Relaxed structures: Fm-3m DyH2(111) on Fm-3m SrF2(111)

9 cells of DyH2(111) on 7 of SrF2(111), with [01-1] along [2-31]; the film is strained by −1.5% and −1.5% in the plane and +0.6% along its normal. The learned potential PET-MAD placed the film on the substrate, for up to three pairs of terminations. DFT then relaxed up to 6 Å on each side of the interface, with the rest of the substrate held and the rest of the film rigid, and the same atoms of each slab alone.

The interface (36 Dy, 84 F, 72 H and 42 Sr atoms), relaxed in r2SCAN+rVV10:
234
Lattice="-2.0414 10.6073 0 -8.1655 -7.0715 0 0 0 44.8" pbc="T T F"
F -6.12 -3.534 6.924
F -8.161 0.002 6.924
F -4.078 0.002 6.924
F -10.203 3.538 6.924
F -6.12 3.538 6.924
F -2.037 3.538 6.924
F -4.078 7.074 6.924
Sr -8.164 -2.358 7.739
Sr -4.081 -2.358 7.739
Sr -6.122 1.178 7.739
Sr -2.039 1.178 7.739
Sr -8.164 4.714 7.739
Sr -4.081 4.714 7.739
Sr -2.039 8.249 7.739
F -8.162 -4.715 8.578
F -6.12 -1.179 8.578
F -2.038 -1.179 8.578
F -8.162 2.357 8.578
F -4.079 2.357 8.578
F -6.12 5.893 8.578
F -2.038 5.893 8.578
F -8.164 -2.356 10.216
F -4.081 -2.356 10.216
F -6.123 1.18 10.216
F -2.04 1.18 10.216
F -8.164 4.716 10.216
F -4.081 4.716 10.216
F -2.04 8.252 10.216
Sr -8.168 -4.714 11.055
Sr -6.126 -1.178 11.055
Sr -2.043 -1.178 11.055
Sr -8.168 2.357 11.055
Sr -4.085 2.357 11.055
Sr -6.126 5.893 11.055
Sr -2.043 5.893 11.055
F -6.124 -3.536 11.892
F -8.165 0 11.892
F -4.083 0 11.892
F 0 0 11.892
F -6.124 3.536 11.892
F -2.041 3.536 11.892
F -4.083 7.072 11.892
F -8.165 -4.714 13.559
F -6.124 -1.179 13.559
F -2.041 -1.179 13.559
F -8.165 2.357 13.559
F -4.083 2.357 13.559
F -6.124 5.893 13.559
F -2.041 5.893 13.559
Sr -6.124 -3.536 14.392
Sr -8.165 0 14.392
Sr -4.083 0 14.392
Sr 0 0 14.392
Sr -6.124 3.536 14.392
Sr -2.041 3.536 14.392
Sr -4.083 7.072 14.392
F -8.165 -2.357 15.226
F -4.083 -2.357 15.226
F -6.124 1.179 15.226
F -2.041 1.179 15.226
F -8.165 4.714 15.226
F -4.083 4.714 15.226
F -2.041 8.25 15.226
F -6.124 -3.536 16.892
F -8.165 0 16.892
F -4.083 0 16.892
F 0 0 16.892
F -6.124 3.536 16.892
F -2.041 3.536 16.892
F -4.083 7.072 16.892
Sr -8.165 -2.357 17.726
Sr -4.083 -2.357 17.726
Sr -6.124 1.179 17.726
Sr -2.041 1.179 17.726
Sr -8.165 4.714 17.726
Sr -4.083 4.714 17.726
Sr -2.041 8.25 17.726
F -8.165 -4.714 18.559
F -6.124 -1.179 18.559
F -2.041 -1.179 18.559
F -8.165 2.357 18.559
F -4.083 2.357 18.559
F -6.124 5.893 18.559
F -2.041 5.893 18.559
F -8.165 -2.357 20.226
F -4.083 -2.357 20.226
F -6.124 1.179 20.226
F -2.041 1.179 20.226
F -8.165 4.714 20.226
F -4.083 4.714 20.226
F -2.041 8.25 20.226
Sr -2.058 -1.195 21.036
Sr -8.166 -4.719 21.07
Sr -6.137 -1.185 21.055
Sr -4.051 2.347 21.077
Sr -8.153 2.384 21.062
Sr -6.126 5.892 21.057
Sr -2.037 5.902 21.06
F -6.176 -3.549 21.926
F -4.122 -0.011 21.876
F -0.024 0.006 21.9
F -8.136 0.068 21.878
F -6.064 3.515 21.904
F -1.988 3.526 21.928
F -4.09 7.051 21.891
F -2.16 -1.24 23.466
F -6.198 5.933 23.488
F -1.953 5.901 23.474
F -6.187 -1.229 23.554
F -3.891 2.255 23.602
F -8.112 2.558 23.604
F -8.156 -4.772 23.739
Sr -4.147 -0.095 24.394
Sr -8.135 0.141 24.353
Sr -5.956 3.52 24.387
Sr -1.962 3.679 24.434
Sr -4.144 7.06 24.394
Sr -2.173 10.489 24.373
Sr -6.133 -3.549 24.461
F -4.012 4.745 24.89
F -2.053 8.2 24.874
F -6.003 1.208 25.281
F -4.266 -2.371 25.358
F -8.3 -2.001 25.43
F -2.134 0.415 25.588
F -7.181 5.066 25.84
H -9.43 4.032 26.601
H -1.484 2.471 26.794
H -6.775 -3.063 26.926
H -7.9 0.703 26.911
H -4.965 3.169 26.937
H -4.317 -0.343 26.969
H -2.341 5.473 27.017
H -5.368 6.645 27.025
H -3.007 8.936 27.104
Dy -4.859 -2.37 27.82
Dy -8.362 -1.323 27.795
Dy -2.26 0.018 27.826
Dy -5.733 1.169 27.758
Dy -6.281 4.755 27.887
Dy -7.717 -4.776 27.996
Dy -9.154 2.281 27.976
Dy -2.968 3.549 28.042
Dy -3.557 7.04 28.126
H -6.322 -0.847 28.457
H -3.68 1.548 28.515
H -7.069 2.768 28.459
H -5.633 -4.335 28.558
H -2.882 -1.92 28.595
H -0.881 3.872 28.625
H -1.473 7.348 28.609
H -0.27 0.349 28.654
H -4.323 5.085 28.673
H -4.956 -2.381 30.028
H -8.357 -1.238 30.027
H -5.673 1.14 29.997
H -7.695 -4.753 30.119
H -2.272 -0.031 30.069
H -9.058 2.308 30.105
H -6.329 4.685 30.081
H -2.944 3.497 30.151
H -3.603 7.033 30.215
Dy -5.636 -4.351 30.816
Dy -6.333 -0.828 30.777
Dy -0.237 0.341 30.847
Dy -3.634 1.52 30.81
Dy -7.013 2.723 30.798
Dy -2.934 -1.986 30.851
Dy -0.89 3.903 30.852
Dy -4.309 5.063 30.894
Dy -1.536 7.401 30.862
H -7.004 -2.782 31.609
H -4.311 -0.426 31.609
H -7.664 0.751 31.609
H -1.587 1.927 31.622
H -4.986 3.089 31.623
H -8.378 4.29 31.612
H -2.249 5.456 31.639
H -5.659 6.656 31.631
H -2.922 8.985 31.631
H -5.659 -4.374 33.063
H -2.937 -2.017 33.063
H -6.34 -0.838 33.063
H -0.215 0.34 33.063
H -3.618 1.519 33.063
H -7.02 2.697 33.063
H -0.896 3.876 33.063
H -4.298 5.054 33.063
H -1.576 7.412 33.063
Dy -7.019 -2.804 33.83
Dy -4.297 -0.447 33.83
Dy -7.699 0.732 33.83
Dy -1.575 1.911 33.83
Dy -4.978 3.089 33.83
Dy -8.38 4.268 33.83
Dy -2.256 5.446 33.83
Dy -5.658 6.625 33.83
Dy -2.936 8.982 33.83
H -7.701 -4.766 34.629
H -4.979 -2.409 34.629
H -8.381 -1.23 34.629
H -2.257 -0.052 34.629
H -5.66 1.127 34.629
H -9.062 2.306 34.629
H -2.938 3.484 34.629
H -6.34 4.663 34.629
H -3.618 7.02 34.629
H -7.022 -2.805 36.107
H -4.301 -0.447 36.107
H -7.703 0.731 36.107
H -1.579 1.91 36.107
H -4.981 3.088 36.107
H -8.383 4.267 36.107
H -2.259 5.445 36.107
H -5.662 6.624 36.107
H -2.94 8.981 36.107
Dy -7.699 -4.765 36.821
Dy -4.978 -2.408 36.821
Dy -8.38 -1.229 36.821
Dy -2.256 -0.051 36.821
Dy -5.658 1.128 36.821
Dy -9.06 2.306 36.821
Dy -2.936 3.485 36.821
Dy -6.338 4.664 36.821
Dy -3.617 7.021 36.821
H -5.662 -4.365 37.777
H -2.94 -2.008 37.777
H -6.342 -0.83 37.777
H -0.218 0.349 37.777
H -3.62 1.528 37.777
H -7.023 2.706 37.777
H -0.899 3.885 37.777
H -4.301 5.063 37.777
H -1.579 7.42 37.777

The strained slab of Fm-3m DyH2(111) alone (36 Dy and 72 H atoms), relaxed in r2SCAN+rVV10:
108
Lattice="-2.0414 10.6073 0 -8.1655 -7.0715 0 0 0 24" pbc="T T F"
H -6.983 -2.777 6.635
H -4.261 -0.42 6.635
H -7.663 0.758 6.635
H -1.539 1.937 6.635
H -4.941 3.116 6.635
H -8.344 4.294 6.635
H -2.219 5.473 6.635
H -5.622 6.651 6.635
H -2.9 9.008 6.635
Dy -7.662 -4.74 7.603
Dy -4.941 -2.383 7.602
Dy -8.343 -1.204 7.602
Dy -2.219 -0.026 7.603
Dy -5.621 1.153 7.602
Dy -9.023 2.331 7.603
Dy -2.899 3.51 7.602
Dy -6.301 4.689 7.602
Dy -3.58 7.046 7.602
H -5.621 -4.348 8.251
H -2.9 -1.991 8.251
H -6.302 -0.812 8.251
H -0.178 0.366 8.251
H -3.58 1.545 8.251
H -6.982 2.724 8.251
H -0.858 3.902 8.251
H -4.261 5.081 8.251
H -1.539 7.438 8.251
H -7.662 -4.742 9.746
H -4.941 -2.385 9.746
H -8.343 -1.207 9.746
H -2.219 -0.028 9.746
H -5.621 1.15 9.746
H -9.023 2.329 9.746
H -2.899 3.508 9.746
H -6.301 4.686 9.746
H -3.58 7.043 9.746
Dy -5.621 -4.349 10.511
Dy -2.899 -1.992 10.511
Dy -6.301 -0.814 10.511
Dy -0.177 0.365 10.511
Dy -3.579 1.543 10.511
Dy -6.982 2.722 10.511
Dy -0.858 3.901 10.511
Dy -4.26 5.079 10.511
Dy -1.538 7.436 10.511
H -6.981 -2.777 11.293
H -4.259 -0.419 11.293
H -7.662 0.759 11.293
H -1.537 1.938 11.293
H -4.94 3.116 11.293
H -8.342 4.295 11.293
H -2.218 5.473 11.293
H -5.62 6.652 11.293
H -2.898 9.009 11.293
H -5.622 -4.358 12.736
H -2.901 -2.001 12.736
H -6.303 -0.822 12.736
H -0.179 0.357 12.736
H -3.581 1.535 12.736
H -6.983 2.714 12.736
H -0.859 3.892 12.736
H -4.262 5.071 12.736
H -1.54 7.428 12.736
Dy -6.982 -2.787 13.503
Dy -4.261 -0.43 13.503
Dy -7.663 0.749 13.503
Dy -1.539 1.927 13.503
Dy -4.941 3.106 13.503
Dy -8.343 4.284 13.503
Dy -2.219 5.463 13.503
Dy -5.622 6.641 13.503
Dy -2.9 8.999 13.503
H -7.664 -4.749 14.302
H -4.943 -2.392 14.302
H -8.345 -1.214 14.302
H -2.221 -0.035 14.302
H -5.623 1.144 14.302
H -9.025 2.322 14.302
H -2.901 3.501 14.302
H -6.303 4.679 14.302
H -3.582 7.037 14.302
H -6.986 -2.788 15.781
H -4.264 -0.431 15.781
H -7.666 0.748 15.781
H -1.542 1.926 15.781
H -4.944 3.105 15.781
H -8.347 4.284 15.781
H -2.223 5.462 15.781
H -5.625 6.641 15.781
H -2.903 8.998 15.781
Dy -7.663 -4.749 16.494
Dy -4.941 -2.391 16.494
Dy -8.343 -1.213 16.494
Dy -2.219 -0.034 16.494
Dy -5.622 1.144 16.494
Dy -9.024 2.323 16.494
Dy -2.9 3.502 16.494
Dy -6.302 4.68 16.494
Dy -3.58 7.037 16.494
H -5.625 -4.349 17.45
H -2.904 -1.992 17.45
H -6.306 -0.813 17.45
H -0.182 0.365 17.45
H -3.584 1.544 17.45
H -6.986 2.723 17.45
H -0.862 3.901 17.45
H -4.264 5.08 17.45
H -1.543 7.437 17.45
